Relaxed structures: Cu(111) on CaZrO3(001) (orthorhombic perovskite structure)

The metal film is strained to fit the substrate, and the learned potential PET-MAD placed it. DFT then relaxed the substrate's upper half and the film's two nearest planes, with the rest of the film rigid.

The interface (24 Ca, 96 Cu, 72 O and 24 Zr atoms), relaxed in r2SCAN+rVV10:
216
Lattice="0 7.9908 0 -17.2659 0 0 0 0 29.1224" pbc="T T F"
O -12.357 0.064 5.5
O -6.602 0.064 5.5
O -0.846 0.064 5.5
O -12.357 3.932 5.5
O -6.602 3.932 5.5
O -0.847 3.932 5.5
O -14.609 5.993 5.687
O -8.854 5.993 5.687
O -3.099 5.993 5.687
Ca -16.966 5.993 6.01
Ca -11.211 5.993 6.01
Ca -5.455 5.993 6.01
Ca -17.024 1.998 6.229
Ca -11.269 1.998 6.229
Ca -5.513 1.998 6.229
O -14.638 1.997 6.313
O -8.883 1.997 6.313
O -3.128 1.997 6.313
Zr -14.104 4.067 6.335
Zr -8.348 4.067 6.335
Zr -2.593 4.067 6.335
Zr -14.103 7.918 6.335
Zr -8.348 7.918 6.335
Zr -2.593 7.918 6.335
O -16.044 4.354 7.431
O -10.289 4.354 7.431
O -4.534 4.354 7.431
O -16.044 7.632 7.431
O -10.289 7.632 7.431
O -4.534 7.632 7.431
O -13.339 4.357 8.133
O -7.583 4.357 8.133
O -1.828 4.357 8.133
O -13.339 7.628 8.133
O -7.583 7.628 8.133
O -1.828 7.628 8.133
O -11.787 1.998 8.465
O -6.031 1.998 8.465
O -0.276 1.998 8.465
Zr -17.203 0.003 9.065
Zr -11.448 0.003 9.065
Zr -5.693 0.003 9.065
Zr -17.203 3.992 9.065
Zr -11.448 3.992 9.065
Zr -5.693 3.992 9.065
Ca -14.693 5.993 9.084
Ca -8.938 5.993 9.084
Ca -3.182 5.993 9.084
Ca -14.065 1.997 9.221
Ca -8.31 1.997 9.221
Ca -2.555 1.997 9.221
O -17.043 5.993 9.666
O -11.287 5.993 9.666
O -5.532 5.993 9.666
O -15.537 0.461 10.206
O -9.781 0.461 10.206
O -4.026 0.461 10.206
O -15.537 3.535 10.206
O -9.781 3.535 10.206
O -4.026 3.535 10.206
O -12.665 0.487 10.787
O -6.924 0.476 10.786
O -1.145 0.473 10.791
O -12.661 3.519 10.792
O -6.925 3.52 10.785
O -1.148 3.524 10.79
O -8.42 5.994 11.341
O -2.631 5.998 11.323
O -14.119 5.997 11.355
Ca -16.978 2 11.819
Ca -5.461 2.002 11.821
Zr -14.335 0.025 11.906
Zr -8.602 0.012 11.922
Zr -2.831 0.008 11.909
Ca -11.218 1.999 11.867
Zr -14.334 3.979 11.906
Zr -8.6 3.987 11.921
Zr -2.833 3.997 11.909
Ca -11.773 5.992 11.896
Ca -6.064 5.998 11.931
Ca -0.292 5.999 11.934
O -14.681 2.004 12.498
O -8.915 2 12.518
O -3.104 2.002 12.493
O -4.701 4.357 12.84
O -16.143 4.442 12.944
O -10.476 4.375 12.906
O -16.151 7.567 12.94
O -10.487 7.625 12.886
O -4.691 7.628 12.851
O -13.26 4.269 13.635
O -7.461 4.34 13.591
O -1.66 4.42 13.58
O -7.455 7.646 13.586
O -1.667 7.598 13.59
O -13.263 7.729 13.631
O -6.012 1.999 14.241
O -0.195 2.012 14.213
O -11.672 2.008 14.312
Zr -17.087 4.032 14.64
Zr -5.553 4.003 14.614
Zr -17.084 7.981 14.644
Zr -5.552 7.988 14.614
Ca -14.088 2.014 14.729
Ca -8.382 2.003 14.741
Ca -2.549 2.002 14.712
Zr -11.349 4.049 14.679
Zr -11.352 7.954 14.664
Ca -14.295 5.999 14.786
Ca -2.724 6.003 14.929
Ca -8.332 5.995 14.956
O -5.803 5.992 15.101
O -11.854 6.005 15.217
O -17.25 6.009 15.27
O -3.743 3.811 15.423
O -9.545 0.011 15.514
O -3.756 0.216 15.451
O -9.548 4.004 15.554
O -15.357 0.213 15.671
O -15.366 3.828 15.686
Cu -12.231 6.086 17.325
Cu -3.642 0.699 17.39
Cu -3.637 3.486 17.38
Cu -10.043 4.673 17.448
Cu -16.663 6.083 17.423
Cu -14.402 7.479 17.428
Cu -10.036 7.525 17.429
Cu -16.556 0.786 17.482
Cu -12.255 0.818 17.535
Cu -5.818 2.107 17.474
Cu -1.424 2.098 17.544
Cu -16.549 3.395 17.486
Cu -7.87 3.439 17.509
Cu -14.409 4.705 17.464
Cu -7.879 0.791 17.552
Cu -10.104 2.109 17.595
Cu -12.266 3.386 17.552
Cu -1.47 4.717 17.573
Cu -5.819 4.805 17.569
Cu -5.83 7.427 17.608
Cu -1.465 7.473 17.564
Cu -14.364 2.099 17.684
Cu -7.942 6.108 17.74
Cu -3.605 6.1 17.709
Cu -4.227 2.102 19.424
Cu -15.056 6.102 19.427
Cu -10.695 6.103 19.403
Cu -10.736 0.74 19.538
Cu -2.112 0.786 19.532
Cu -17.164 2.101 19.524
Cu -8.584 2.115 19.529
Cu -6.4 3.422 19.539
Cu -2.11 3.416 19.533
Cu -10.741 3.47 19.546
Cu -4.249 4.712 19.547
Cu -17.177 4.765 19.514
Cu -12.884 4.812 19.473
Cu -17.18 7.426 19.512
Cu -12.886 7.389 19.458
Cu -15.039 0.742 19.552
Cu -6.398 0.804 19.562
Cu -12.867 2.1 19.594
Cu -15.038 3.459 19.562
Cu -8.584 4.726 19.565
Cu -6.373 6.097 19.602
Cu -2.063 6.1 19.566
Cu -8.583 7.478 19.574
Cu -4.249 7.483 19.558
Cu -13.515 0.775 21.549
Cu -9.199 0.775 21.549
Cu -4.882 0.775 21.549
Cu -0.566 0.775 21.549
Cu -15.673 2.107 21.549
Cu -11.357 2.107 21.549
Cu -7.04 2.107 21.549
Cu -2.724 2.107 21.549
Cu -13.515 3.438 21.549
Cu -9.199 3.438 21.549
Cu -4.882 3.438 21.549
Cu -0.566 3.438 21.549
Cu -15.673 4.77 21.549
Cu -11.357 4.77 21.549
Cu -7.04 4.77 21.549
Cu -2.724 4.77 21.549
Cu -13.515 6.102 21.549
Cu -9.199 6.102 21.549
Cu -4.882 6.102 21.549
Cu -0.566 6.102 21.549
Cu -15.673 7.434 21.549
Cu -11.357 7.434 21.549
Cu -7.04 7.434 21.549
Cu -2.724 7.434 21.549
Cu -16.393 0.775 23.605
Cu -12.076 0.775 23.605
Cu -7.76 0.775 23.605
Cu -3.443 0.775 23.605
Cu -14.235 2.107 23.605
Cu -9.918 2.107 23.605
Cu -5.602 2.107 23.605
Cu -1.285 2.107 23.605
Cu -16.393 3.438 23.605
Cu -12.076 3.438 23.605
Cu -7.76 3.438 23.605
Cu -3.443 3.438 23.605
Cu -14.235 4.77 23.605
Cu -9.918 4.77 23.605
Cu -5.602 4.77 23.605
Cu -1.285 4.77 23.605
Cu -16.393 6.102 23.605
Cu -12.076 6.102 23.605
Cu -7.76 6.102 23.605
Cu -3.443 6.102 23.605
Cu -14.235 7.434 23.605
Cu -9.918 7.434 23.605
Cu -5.602 7.434 23.605
Cu -1.285 7.434 23.605

The substrate's slab alone (24 Ca, 72 O and 24 Zr atoms), relaxed in r2SCAN+rVV10:
120
Lattice="0 7.9908 0 -17.2659 0 0 0 0 29.1224" pbc="T T F"
O -12.357 0.064 5.5
O -6.602 0.064 5.5
O -0.846 0.064 5.5
O -12.357 3.932 5.5
O -6.602 3.932 5.5
O -0.847 3.932 5.5
O -14.609 5.993 5.687
O -8.854 5.993 5.687
O -3.099 5.993 5.687
Ca -16.966 5.993 6.01
Ca -11.211 5.993 6.01
Ca -5.455 5.993 6.01
Ca -17.024 1.998 6.229
Ca -11.269 1.998 6.229
Ca -5.513 1.998 6.229
O -14.638 1.997 6.313
O -8.883 1.997 6.313
O -3.128 1.997 6.313
Zr -14.104 4.067 6.335
Zr -8.348 4.067 6.335
Zr -2.593 4.067 6.335
Zr -14.103 7.918 6.335
Zr -8.348 7.918 6.335
Zr -2.593 7.918 6.335
O -16.044 4.354 7.431
O -10.289 4.354 7.431
O -4.534 4.354 7.431
O -16.044 7.632 7.431
O -10.289 7.632 7.431
O -4.534 7.632 7.431
O -13.339 4.357 8.133
O -7.583 4.357 8.133
O -1.828 4.357 8.133
O -13.339 7.628 8.133
O -7.583 7.628 8.133
O -1.828 7.628 8.133
O -11.787 1.998 8.465
O -6.031 1.998 8.465
O -0.276 1.998 8.465
Zr -17.203 0.003 9.065
Zr -11.448 0.003 9.065
Zr -5.693 0.003 9.065
Zr -17.203 3.992 9.065
Zr -11.448 3.992 9.065
Zr -5.693 3.992 9.065
Ca -14.693 5.993 9.084
Ca -8.938 5.993 9.084
Ca -3.182 5.993 9.084
Ca -14.065 1.997 9.221
Ca -8.31 1.997 9.221
Ca -2.555 1.997 9.221
O -17.043 5.993 9.666
O -11.287 5.993 9.666
O -5.532 5.993 9.666
O -15.537 0.461 10.206
O -9.781 0.461 10.206
O -4.026 0.461 10.206
O -15.537 3.535 10.206
O -9.781 3.535 10.206
O -4.026 3.535 10.206
O -12.67 0.498 10.775
O -6.915 0.498 10.775
O -1.16 0.498 10.775
O -12.67 3.496 10.774
O -6.915 3.496 10.774
O -1.16 3.496 10.774
O -14.147 5.993 11.332
O -8.392 5.993 11.332
O -2.636 5.993 11.332
Ca -16.937 1.998 11.775
Ca -11.182 1.998 11.775
Ca -5.427 1.998 11.775
Zr -14.316 0.008 11.929
Zr -8.561 0.008 11.929
Zr -2.806 0.008 11.929
Zr -14.316 3.987 11.929
Zr -8.561 3.987 11.929
Zr -2.806 3.987 11.929
Ca -11.806 5.993 11.925
Ca -6.05 5.993 11.925
Ca -0.295 5.993 11.925
O -14.661 1.998 12.541
O -8.906 1.998 12.541
O -3.151 1.998 12.541
O -16.207 4.358 12.863
O -10.451 4.358 12.863
O -4.696 4.358 12.863
O -16.207 7.627 12.864
O -10.451 7.627 12.864
O -4.696 7.627 12.864
O -13.151 4.352 13.559
O -7.396 4.352 13.559
O -1.641 4.352 13.559
O -13.151 7.634 13.559
O -7.396 7.634 13.559
O -1.641 7.634 13.559
O -11.748 1.998 14.689
O -5.992 1.998 14.689
O -0.237 1.998 14.689
Zr -16.968 4.066 14.662
Zr -11.212 4.066 14.662
Zr -5.457 4.066 14.662
Zr -16.968 7.919 14.662
Zr -11.212 7.919 14.662
Zr -5.457 7.919 14.662
Ca -14.133 1.997 14.77
Ca -8.378 1.997 14.77
Ca -2.623 1.997 14.77
Ca -14.076 5.993 14.979
Ca -8.32 5.993 14.979
Ca -2.565 5.993 14.979
O -11.72 5.993 15.306
O -5.965 5.993 15.306
O -0.209 5.993 15.306
O -15.22 0.061 15.495
O -9.464 0.061 15.495
O -3.709 0.061 15.495
O -15.22 3.934 15.495
O -9.464 3.934 15.495
O -3.709 3.934 15.495

The strained film alone (96 Cu atoms), relaxed in r2SCAN+rVV10:
96
Lattice="0 7.9908 0 -17.2659 0 0 0 0 29.1224" pbc="T T F"
Cu -16.831 1.063 17.883
Cu -12.515 1.063 17.883
Cu -8.198 1.063 17.883
Cu -3.882 1.063 17.883
Cu -14.673 2.395 17.883
Cu -10.357 2.395 17.883
Cu -6.04 2.395 17.883
Cu -1.724 2.395 17.883
Cu -16.831 3.727 17.883
Cu -12.515 3.727 17.883
Cu -8.198 3.727 17.883
Cu -3.882 3.727 17.883
Cu -14.673 5.059 17.883
Cu -10.356 5.059 17.883
Cu -6.04 5.059 17.883
Cu -1.724 5.059 17.883
Cu -16.831 6.391 17.883
Cu -12.515 6.391 17.883
Cu -8.198 6.391 17.883
Cu -3.882 6.391 17.883
Cu -14.673 7.722 17.883
Cu -10.356 7.722 17.883
Cu -6.04 7.722 17.883
Cu -1.724 7.722 17.883
Cu -15.303 1.062 19.887
Cu -10.987 1.062 19.887
Cu -6.67 1.062 19.887
Cu -2.354 1.062 19.887
Cu -13.145 2.394 19.887
Cu -8.828 2.394 19.887
Cu -4.512 2.394 19.887
Cu -0.196 2.394 19.887
Cu -15.303 3.726 19.887
Cu -10.987 3.726 19.887
Cu -6.67 3.726 19.887
Cu -2.354 3.726 19.887
Cu -13.145 5.058 19.887
Cu -8.828 5.058 19.887
Cu -4.512 5.058 19.887
Cu -0.196 5.058 19.887
Cu -15.303 6.389 19.887
Cu -10.987 6.389 19.887
Cu -6.67 6.389 19.887
Cu -2.354 6.389 19.887
Cu -13.145 7.721 19.887
Cu -8.828 7.721 19.887
Cu -4.512 7.721 19.887
Cu -0.196 7.721 19.887
Cu -13.773 1.063 21.906
Cu -9.456 1.063 21.906
Cu -5.14 1.063 21.906
Cu -0.823 1.063 21.906
Cu -15.931 2.395 21.906
Cu -11.615 2.395 21.906
Cu -7.298 2.395 21.906
Cu -2.982 2.395 21.906
Cu -13.773 3.727 21.906
Cu -9.456 3.727 21.906
Cu -5.14 3.727 21.906
Cu -0.823 3.727 21.906
Cu -15.931 5.059 21.906
Cu -11.615 5.059 21.906
Cu -7.298 5.059 21.906
Cu -2.982 5.059 21.906
Cu -13.773 6.39 21.906
Cu -9.456 6.39 21.906
Cu -5.14 6.39 21.906
Cu -0.823 6.39 21.906
Cu -15.931 7.722 21.906
Cu -11.615 7.722 21.906
Cu -7.298 7.722 21.906
Cu -2.982 7.722 21.906
Cu -16.65 1.063 23.962
Cu -12.334 1.063 23.962
Cu -8.018 1.063 23.962
Cu -3.701 1.063 23.962
Cu -14.492 2.395 23.962
Cu -10.176 2.395 23.962
Cu -5.859 2.395 23.962
Cu -1.543 2.395 23.962
Cu -16.65 3.727 23.962
Cu -12.334 3.727 23.962
Cu -8.018 3.727 23.962
Cu -3.701 3.727 23.962
Cu -14.492 5.059 23.962
Cu -10.176 5.059 23.962
Cu -5.859 5.059 23.962
Cu -1.543 5.059 23.962
Cu -16.65 6.39 23.962
Cu -12.334 6.39 23.962
Cu -8.018 6.39 23.962
Cu -3.701 6.39 23.962
Cu -14.492 7.722 23.962
Cu -10.176 7.722 23.962
Cu -5.859 7.722 23.962
Cu -1.543 7.722 23.962
